Relaxed structures: Cu3Sn with Bi on 4 of 10 Sn sites

The cell and atoms relaxed within their starting symmetry. The learned potential PET-MAD chose the sites of any additives.

The crystal (Bi4Cu30Sn6), relaxed in r2SCAN:
{"group": "Amm2", "cell": {"a": 4.248, "b": 5.467, "c": 51.108}, "sites": [["Bi", "2a", 0, 0, 0.1657], ["Bi", "2a", 0, 0, 0.4624], ["Bi", "2b", 0.5, 0, 0.6375], ["Bi", "2b", 0.5, 0, 0.9341], ["Cu", "2a", 0, 0, 0.5683], ["Cu", "2a", 0, 0, 0.6812], ["Cu", "2a", 0, 0, 0.7723], ["Cu", "2a", 0, 0, 0.8659], ["Cu", "2a", 0, 0, 0.978], ["Cu", "2b", 0.5, 0, 0.0311], ["Cu", "2b", 0.5, 0, 0.1211], ["Cu", "2b", 0.5, 0, 0.2345], ["Cu", "2b", 0.5, 0, 0.3277], ["Cu", "2b", 0.5, 0, 0.419], ["Cu", "4d", 0, 0.2365, 0.2206], ["Cu", "4d", 0, 0.2417, 0.0187], ["Cu", "4d", 0, 0.2465, 0.315], ["Cu", "4d", 0, 0.2472, 0.6114], ["Cu", "4d", 0, 0.2486, 0.4083], ["Cu", "4e", 0.5, 0.2346, 0.5819], ["Cu", "4e", 0.5, 0.2357, 0.9884], ["Cu", "4e", 0.5, 0.2373, 0.8793], ["Cu", "4e", 0.5, 0.2462, 0.785], ["Cu", "4e", 0.5, 0.2478, 0.1918], ["Sn", "2a", 0, 0, 0.0662], ["Sn", "2a", 0, 0, 0.2684], ["Sn", "2a", 0, 0, 0.3624], ["Sn", "2b", 0.5, 0, 0.534], ["Sn", "2b", 0.5, 0, 0.7375], ["Sn", "2b", 0.5, 0, 0.8318]]}
